Relaxed structures from a DFT study of these cases:
- atomic H on the Al/Ni-terminated NiAl(110) surface; 1.4 H atoms/nm²
- subsurface interstitial H under the Al/Ni-terminated NiAl(110) surface; 1.4 H atoms/nm²
- inward diffusion of H at the Al/Ni-terminated NiAl(110) surface; 1.4 H atoms/nm²
- outward diffusion of H at the Al/Ni-terminated NiAl(110) surface; 1.4 H atoms/nm²
- the transition state for diffusion of H into the Al/Ni-terminated NiAl(110) surface; 1.4 H atoms/nm²

They can include metastable forms, forms that only their symmetry keeps from distorting, and reference structures, such as a clean host or a free molecule. Many lattices were held, and may come from another functional. Learned potentials proposed many of the starting structures, and made any amorphous part.

A slab (36 Al, 1 H and 36 Ni atoms), relaxed in rev-vdW-DF2 with the first 24 atoms held:
73
Lattice="8.6358 0 0 -2.8786 8.1419 0 0 0 23.7" pbc="T T F"
Ni 0 0 5.5
Al 6.237 0.678 5.5
Ni 3.838 1.357 5.5
Al 1.439 2.035 5.5
Ni -0.96 2.714 5.5
Al 5.277 3.392 5.5
Ni 2.879 4.071 5.5
Al 0.48 4.75 5.5
Ni -1.919 5.428 5.5
Al 4.318 6.106 5.5
Ni 1.919 6.785 5.5
Al -0.48 7.463 5.5
Al 4.318 0 7.535
Ni 1.919 0.678 7.535
Al -0.48 1.357 7.535
Ni 5.757 2.035 7.535
Al 3.358 2.714 7.535
Ni 0.959 3.392 7.535
Al -1.439 4.071 7.535
Ni 4.798 4.75 7.535
Al 2.399 5.428 7.535
Ni 0 6.106 7.535
Al -2.399 6.785 7.535
Ni 3.838 7.463 7.535
Ni 8.634 0 9.561
Al 6.236 0.674 9.569
Ni 3.835 1.354 9.566
Al 1.438 2.037 9.569
Ni 7.672 2.709 9.56
Al 5.276 3.392 9.568
Ni 2.879 4.074 9.562
Al 0.479 4.748 9.569
Ni -1.918 5.431 9.564
Al 4.316 6.109 9.569
Ni 1.919 6.784 9.562
Al -0.48 7.463 9.567
Ni 1.918 0.679 11.6
Al 8.153 1.356 11.603
Ni 5.758 2.025 11.597
Al 3.356 2.714 11.598
Ni 0.957 3.391 11.606
Al 7.195 4.068 11.594
Ni 4.792 4.758 11.597
Al 2.399 5.428 11.604
Ni -0.004 6.104 11.602
Al 6.234 6.785 11.603
Ni 3.836 7.462 11.616
Al 1.438 8.139 11.604
Ni 3.847 1.366 13.631
Al 1.429 2.027 13.632
Ni 7.667 2.724 13.634
Al 5.277 3.392 13.596
Ni 2.888 4.064 13.639
Al 0.491 4.757 13.631
Ni 6.711 5.416 13.629
Ni 1.92 6.79 13.628
Al -0.481 7.464 13.632
Ni 5.753 8.136 13.623
Al 6.237 0.684 13.659
Al 4.317 6.101 13.66
Ni 1.909 0.658 15.566
Ni 5.725 2.105 15.6
Ni 0.954 3.393 15.564
Ni 4.812 4.673 15.599
Ni 0.006 6.122 15.565
Ni 3.838 7.464 15.582
Al 3.293 2.683 15.737
Al -1.379 4.101 15.735
Al 4.322 0.005 15.765
Al 8.153 1.353 15.756
Al 2.402 5.43 15.764
Al 6.231 6.779 15.757
H 5.532 3.483 16.564

A slab (36 Al, 1 H and 36 Ni atoms), relaxed in rev-vdW-DF2 with the first 24 atoms held:
73
Lattice="8.6358 0 0 -2.8786 8.1419 0 0 0 23.7" pbc="T T F"
Ni 0 0 5.5
Al 6.237 0.678 5.5
Ni 3.838 1.357 5.5
Al 1.439 2.035 5.5
Ni -0.96 2.714 5.5
Al 5.277 3.392 5.5
Ni 2.879 4.071 5.5
Al 0.48 4.75 5.5
Ni -1.919 5.428 5.5
Al 4.318 6.106 5.5
Ni 1.919 6.785 5.5
Al -0.48 7.463 5.5
Al 4.318 0 7.535
Ni 1.919 0.678 7.535
Al -0.48 1.357 7.535
Ni 5.757 2.035 7.535
Al 3.358 2.714 7.535
Ni 0.959 3.392 7.535
Al -1.439 4.071 7.535
Ni 4.798 4.75 7.535
Al 2.399 5.428 7.535
Ni 0 6.106 7.535
Al -2.399 6.785 7.535
Ni 3.838 7.463 7.535
Al 6.238 0.679 9.569
Ni 3.839 1.355 9.562
Al 1.437 2.032 9.57
Ni -0.961 2.717 9.564
Al 5.276 3.392 9.566
Ni 2.87 4.07 9.556
Al 0.477 4.751 9.567
Ni 6.714 5.427 9.567
Al 4.317 6.105 9.57
Ni 1.92 6.785 9.559
Al -0.481 7.463 9.569
Ni 5.757 8.138 9.565
Al 4.316 0.001 11.598
Ni 1.915 0.672 11.608
Al 8.153 1.357 11.593
Ni 5.753 2.043 11.604
Al 3.355 2.712 11.592
Ni 0.955 3.398 11.6
Al -1.442 4.076 11.608
Ni 4.795 4.742 11.6
Al 2.399 5.426 11.596
Ni 0.003 6.105 11.602
Al 6.238 6.778 11.607
Ni 3.835 7.459 11.606
Ni 8.634 0.003 13.617
Al 6.237 0.686 13.628
Ni 3.832 1.365 13.622
Al 1.434 2.037 13.621
Ni -0.959 2.713 13.618
Al 5.282 3.397 13.643
Ni 2.882 4.061 13.615
Al 0.49 4.751 13.645
Al 4.331 6.097 13.63
Ni 1.931 6.787 13.616
Al -0.47 7.468 13.642
Ni -1.885 5.438 13.664
Ni 3.834 7.463 15.537
Ni 1.9 0.707 15.551
Ni 5.747 2.027 15.573
Ni 0.963 3.363 15.555
Ni 4.793 4.748 15.578
Ni -0.012 6.109 15.615
Al 4.317 0 15.742
Al 2.402 5.422 15.738
Al 8.142 1.353 15.768
Al 3.356 2.714 15.783
Al 7.189 4.053 15.763
Al 6.219 6.794 15.755
H 0.91 6.504 16.818

A slab (36 Al, 1 H and 36 Ni atoms), relaxed in rev-vdW-DF2 with the first 24 atoms held:
73
Lattice="8.6358 0 0 -2.8786 8.1419 0 0 0 23.7" pbc="T T F"
Ni 0 0 5.5
Al 6.237 0.678 5.5
Ni 3.838 1.357 5.5
Al 1.439 2.035 5.5
Ni -0.96 2.714 5.5
Al 5.277 3.392 5.5
Ni 2.879 4.071 5.5
Al 0.48 4.75 5.5
Ni -1.919 5.428 5.5
Al 4.318 6.106 5.5
Ni 1.919 6.785 5.5
Al -0.48 7.463 5.5
Al 4.318 0 7.535
Ni 1.919 0.678 7.535
Al -0.48 1.357 7.535
Ni 5.757 2.035 7.535
Al 3.358 2.714 7.535
Ni 0.959 3.392 7.535
Al -1.439 4.071 7.535
Ni 4.798 4.75 7.535
Al 2.399 5.428 7.535
Ni 0 6.106 7.535
Al -2.399 6.785 7.535
Ni 3.838 7.463 7.535
Al 5.277 3.392 9.546
Ni 0.011 0.004 9.559
Al 6.243 0.665 9.559
Ni 3.842 1.362 9.573
Al 1.442 2.037 9.571
Ni 7.673 2.716 9.574
Ni 2.882 4.069 9.574
Al 0.477 4.748 9.571
Ni 6.713 5.423 9.573
Al 4.312 6.12 9.559
Ni 1.908 6.781 9.559
Al -0.48 7.463 9.571
Ni 1.923 0.673 11.617
Al -0.455 1.348 11.609
Ni 5.812 1.886 11.626
Al 3.334 2.706 11.612
Ni 0.959 3.392 11.616
H 5.277 3.392 11.595
Al -1.415 4.079 11.612
Ni 4.743 4.898 11.626
Al 2.374 5.436 11.609
Ni -0.004 6.112 11.617
Al -2.389 6.804 11.61
Ni 3.838 7.463 11.625
Al 1.43 8.122 11.61
Ni 0.01 0.003 13.645
Ni 3.843 1.361 13.629
Ni 7.671 2.713 13.627
Ni 2.884 4.072 13.628
Ni 6.712 5.424 13.629
Ni 1.91 6.781 13.645
Al 6.243 0.664 13.689
Al 1.442 2.038 13.66
Al 5.277 3.392 13.701
Al 0.477 4.747 13.66
Al 4.313 6.121 13.689
Al -0.479 7.463 13.662
Ni 1.923 0.68 15.589
Ni 5.76 2.026 15.613
Ni 0.959 3.392 15.587
Ni 4.795 4.758 15.613
Ni -0.003 6.104 15.59
Ni 3.838 7.463 15.617
Al -0.475 1.359 15.782
Al 3.358 2.715 15.779
Al -1.439 4.07 15.779
Al 2.394 5.426 15.782
Al -2.395 6.787 15.783
Al 1.435 8.14 15.782

A slab (36 Al, 1 H and 36 Ni atoms), relaxed in rev-vdW-DF2 with the first 24 atoms held:
73
Lattice="8.6358 0 0 -2.8786 8.1419 0 0 0 23.7" pbc="T T F"
Ni 0 0 5.5
Al 6.237 0.678 5.5
Ni 3.838 1.357 5.5
Al 1.439 2.035 5.5
Ni -0.96 2.714 5.5
Al 5.277 3.392 5.5
Ni 2.879 4.071 5.5
Al 0.48 4.75 5.5
Ni -1.919 5.428 5.5
Al 4.318 6.106 5.5
Ni 1.919 6.785 5.5
Al -0.48 7.463 5.5
Al 4.318 0 7.535
Ni 1.919 0.678 7.535
Al -0.48 1.357 7.535
Ni 5.757 2.035 7.535
Al 3.358 2.714 7.535
Ni 0.959 3.392 7.535
Al -1.439 4.071 7.535
Ni 4.798 4.75 7.535
Al 2.399 5.428 7.535
Ni 0 6.106 7.535
Al -2.399 6.785 7.535
Ni 3.838 7.463 7.535
Ni 0.004 0.004 9.574
Al 6.236 0.677 9.574
Ni 3.837 1.356 9.553
Al 1.437 2.038 9.567
Ni 7.672 2.713 9.57
Al 5.277 3.39 9.573
Ni 2.878 4.08 9.555
Al 0.476 4.747 9.568
Ni 6.714 5.423 9.568
Al 4.319 6.109 9.571
Ni 1.919 6.775 9.553
Al -0.482 7.46 9.566
Ni 1.908 0.676 11.596
Al 8.149 1.359 11.611
Ni 5.746 2.028 11.628
Al 3.345 2.733 11.572
Ni 0.95 3.396 11.606
Al 7.189 4.063 11.608
Ni 4.796 4.758 11.609
Al 2.396 5.427 11.608
Ni -0.007 6.093 11.603
Al 6.236 6.783 11.604
Ni 3.842 7.457 11.618
Al 1.443 8.118 11.571
Ni 3.763 1.329 13.489
Ni 7.657 2.711 13.643
Ni 2.88 4.06 13.63
Al 0.477 4.748 13.641
Ni 6.713 5.429 13.625
Ni 1.918 6.795 13.633
Al -0.487 7.449 13.642
Ni 5.759 8.133 13.632
Al 6.246 0.669 13.657
Al 1.421 2.038 13.65
Al 5.275 3.402 13.654
Al 4.311 6.102 13.658
H 4.628 1.656 14.775
Ni 1.931 0.666 15.575
Ni 0.953 3.404 15.579
Ni 4.789 4.739 15.585
Ni 0.001 6.104 15.576
Ni 3.83 7.463 15.59
Ni 5.847 2.064 15.689
Al -0.443 1.343 15.776
Al -1.425 4.101 15.782
Al 2.399 5.427 15.765
Al 6.231 6.777 15.776
Al 3.321 2.737 15.861
Al 1.433 8.101 15.866

A slab (36 Al, 1 H and 36 Ni atoms), relaxed in rev-vdW-DF2 with the first 24 atoms held:
73
Lattice="8.6358 0 0 -2.8786 8.1419 0 0 0 23.7" pbc="T T F"
Ni 0 0 5.5
Al 6.237 0.678 5.5
Ni 3.838 1.357 5.5
Al 1.439 2.035 5.5
Ni -0.96 2.714 5.5
Al 5.277 3.392 5.5
Ni 2.879 4.071 5.5
Al 0.48 4.75 5.5
Ni -1.919 5.428 5.5
Al 4.318 6.106 5.5
Ni 1.919 6.785 5.5
Al -0.48 7.463 5.5
Al 4.318 0 7.535
Ni 1.919 0.678 7.535
Al -0.48 1.357 7.535
Ni 5.757 2.035 7.535
Al 3.358 2.714 7.535
Ni 0.959 3.392 7.535
Al -1.439 4.071 7.535
Ni 4.798 4.75 7.535
Al 2.399 5.428 7.535
Ni 0 6.106 7.535
Al -2.399 6.785 7.535
Ni 3.838 7.463 7.535
Ni -0.959 2.714 9.549
Ni 0.001 0.003 9.553
Al 6.236 0.676 9.571
Ni 3.837 1.354 9.563
Al 1.443 2.035 9.572
Al 5.275 3.393 9.571
Ni 2.881 4.074 9.563
Al 0.482 4.752 9.571
Ni 6.717 5.425 9.553
Al 4.318 6.107 9.575
Ni 1.92 6.785 9.565
Al -0.479 7.463 9.575
Ni 1.914 0.674 11.622
Al -0.484 1.372 11.579
Ni 5.746 2.03 11.601
Al 3.359 2.714 11.601
Ni 0.972 3.399 11.601
Al -1.434 4.056 11.579
Ni 4.804 4.754 11.622
Al 2.403 5.432 11.602
Ni -0.006 6.104 11.622
Al -2.398 6.785 11.58
Ni 3.845 7.465 11.622
Al 1.437 8.138 11.602
Ni 8.585 0.142 13.627
Ni 3.833 1.357 13.628
Ni -0.958 2.714 13.621
Ni 2.886 4.071 13.628
Ni -1.866 5.286 13.626
Ni 1.921 6.785 13.63
Al 6.212 0.687 13.651
Al 1.453 2.058 13.653
Al 5.266 3.369 13.652
Al 0.508 4.742 13.652
Al 4.302 6.101 13.656
Al -0.46 7.468 13.657
H 6.234 6.784 13.795
Ni 1.916 0.681 15.583
Ni 5.752 2.03 15.597
Ni 0.971 3.399 15.598
Ni 4.809 4.748 15.582
Ni 0.002 6.099 15.585
Ni 3.843 7.473 15.583
Al -0.481 1.373 15.807
Al 3.362 2.715 15.779
Al -1.432 4.057 15.806
Al 2.41 5.431 15.772
Al 1.436 8.139 15.775
Al -2.395 6.787 15.899

A slab (36 Al, 1 H and 36 Ni atoms), relaxed in rev-vdW-DF2 with the first 24 atoms held:
73
Lattice="8.6358 0 0 -2.8786 8.1419 0 0 0 23.7" pbc="T T F"
Ni 0 0 5.5
Al 6.237 0.678 5.5
Ni 3.838 1.357 5.5
Al 1.439 2.035 5.5
Ni -0.96 2.714 5.5
Al 5.277 3.392 5.5
Ni 2.879 4.071 5.5
Al 0.48 4.75 5.5
Ni -1.919 5.428 5.5
Al 4.318 6.106 5.5
Ni 1.919 6.785 5.5
Al -0.48 7.463 5.5
Al 4.318 0 7.535
Ni 1.919 0.678 7.535
Al -0.48 1.357 7.535
Ni 5.757 2.035 7.535
Al 3.358 2.714 7.535
Ni 0.959 3.392 7.535
Al -1.439 4.071 7.535
Ni 4.798 4.75 7.535
Al 2.399 5.428 7.535
Ni 0 6.106 7.535
Al -2.399 6.785 7.535
Ni 3.838 7.463 7.535
Ni 8.63 0.01 9.558
Al 6.231 0.677 9.578
Ni 3.831 1.346 9.563
Al 1.437 2.033 9.572
Ni 7.679 2.701 9.56
Al 5.279 3.376 9.553
Ni 2.866 4.068 9.559
Al 0.472 4.749 9.574
Ni 6.709 5.425 9.578
Al 4.308 6.12 9.552
Ni 1.909 6.787 9.562
Al -0.485 7.459 9.573
Ni 4.691 4.714 11.502
Ni 1.918 0.681 11.617
Al 8.152 1.354 11.611
Ni 5.758 2.042 11.622
Al 3.348 2.69 11.605
Ni 0.966 3.381 11.62
Al -1.417 4.05 11.59
Al 2.366 5.436 11.606
Ni -0.025 6.104 11.625
Al -2.398 6.811 11.59
Ni 3.842 7.456 11.621
Al 1.439 8.14 11.606
H 5.753 5.085 12.624
Ni 3.842 1.348 13.637
Ni -0.962 2.724 13.63
Ni 2.897 4.069 13.623
Ni 1.913 6.798 13.634
Ni -2.873 8.131 13.626
Al 6.246 0.68 13.655
Al 1.441 2.034 13.66
Al 5.272 3.36 13.674
Al 0.51 4.743 13.661
Al 4.29 6.125 13.674
Al -0.468 7.481 13.664
Ni -1.833 5.452 13.75
Ni 1.928 0.689 15.594
Ni 5.771 2.022 15.6
Ni 0.974 3.389 15.592
Ni 4.814 4.754 15.578
Ni 0.019 6.11 15.599
Ni 3.841 7.478 15.599
Al 4.322 0.001 15.797
Al -0.465 1.359 15.781
Al 3.37 2.72 15.786
Al -1.422 4.058 15.815
Al 2.411 5.426 15.784
Al -2.394 6.802 15.814
